Relaxed point defects in MgCd7O8 (P3m1)

Each is one defect in a periodic cell, named by the atoms that it adds and removes. Nearby atoms may have rearranged, and its site needn't be the most stable one. Unless it was free, the lattice is the bulk crystal's, which may come from another functional.

Co in place of one Mg atom (Cd42CoMg5O48, charge +3, atomic moments summing to 3.8 μB), relaxed in HSE06:
96
Lattice="0 0 -11.1953 0 -12.4411 0 -10.7743 -6.2206 0" pbc="T T T"
Co 0.001 -0.001 -11.179
O 0.001 0 -9.382
O -7.185 -12.445 -9.251
O -3.587 -6.223 -9.251
O -8.977 -15.583 -9.058
O -3.564 -12.427 -9.056
O -1.795 -9.363 -9.059
O -9.004 -9.318 -9.052
O -7.208 -6.206 -9.055
O -1.77 -3.098 -9.052
O -10.773 -12.42 -9.026
O -5.369 -9.342 -9.028
O -5.404 -3.122 -9.026
Cd -7.19 -14.464 -8.428
Cd -8.925 -11.425 -8.424
Cd -5.429 -11.441 -8.428
Cd -1.799 -11.405 -8.366
Cd -10.773 -8.3 -8.372
Cd -7.172 -8.299 -8.417
Cd 0.001 -8.287 -8.428
Cd -3.582 -8.244 -8.429
Cd -8.973 -5.185 -8.367
Cd -5.343 -5.222 -8.427
Cd -1.846 -5.205 -8.424
Cd -3.6 -2.078 -8.418
O -10.773 -14.53 -6.219
O -7.195 -14.364 -6.205
O -8.838 -11.476 -6.203
O -5.516 -11.495 -6.207
O -1.646 -11.492 -6.184
O -7.192 -8.291 -6.21
O -3.577 -8.143 -6.206
O -9.126 -5.271 -6.185
O -5.256 -5.274 -6.206
O -1.934 -5.254 -6.203
O -3.58 -2.071 -6.209
O 0.001 -1.906 -6.188
Cd -10.773 -12.404 -5.693
Cd -5.353 -9.354 -5.691
Cd -5.419 -3.134 -5.691
Cd -8.946 -15.561 -5.637
Mg -7.181 -12.443 -5.628
Cd -3.602 -12.408 -5.631
Cd -9.001 -9.357 -5.634
Cd -1.827 -9.34 -5.636
Mg -10.773 -6.224 -5.591
Cd -7.17 -6.188 -5.631
Mg -3.592 -6.223 -5.628
Cd -1.771 -3.136 -5.635
O -7.184 -12.444 -3.655
O -3.587 -6.221 -3.655
O 0.001 0 -3.619
O -10.772 -12.412 -3.466
O -5.363 -9.345 -3.467
O -5.409 -3.125 -3.466
O -8.961 -15.571 -3.4
O -3.582 -12.41 -3.395
O -1.811 -9.351 -3.399
O -9.009 -9.336 -3.399
O -7.19 -6.188 -3.395
O -1.765 -3.116 -3.4
Cd -3.609 -14.521 -2.879
Cd -1.751 -11.43 -2.862
Cd -7.164 -8.3 -2.88
Cd 0 -8.266 -2.877
Cd -10.773 -8.242 -2.852
Cd -9.022 -5.21 -2.861
Cd -7.165 -14.457 -2.835
Cd -8.931 -11.442 -2.833
Cd -5.446 -11.421 -2.83
Cd -3.607 -8.236 -2.835
Cd -5.326 -5.202 -2.829
Cd -1.839 -5.223 -2.833
O -10.773 -14.529 -0.67
O -7.193 -8.288 -0.672
O -3.579 -2.068 -0.672
O -7.179 -14.365 -0.617
O -8.848 -11.483 -0.614
O -5.519 -11.479 -0.612
O -3.592 -8.144 -0.617
O -5.252 -5.258 -0.611
O -1.922 -5.262 -0.615
O -1.492 -11.58 -0.546
O -10.773 -7.949 -0.542
O -9.281 -5.36 -0.545
Cd -8.952 -15.503 -0.046
Cd -10.772 -12.419 -0.041
Mg -7.182 -12.443 -0.019
Cd -3.645 -12.447 -0.044
Cd -8.941 -9.377 -0.04
Cd -5.369 -9.342 -0.043
Cd -1.82 -9.282 -0.047
Cd -7.126 -6.226 -0.044
Mg -3.588 -6.222 -0.018
Cd -1.829 -3.156 -0.04
Cd -5.402 -3.122 -0.041
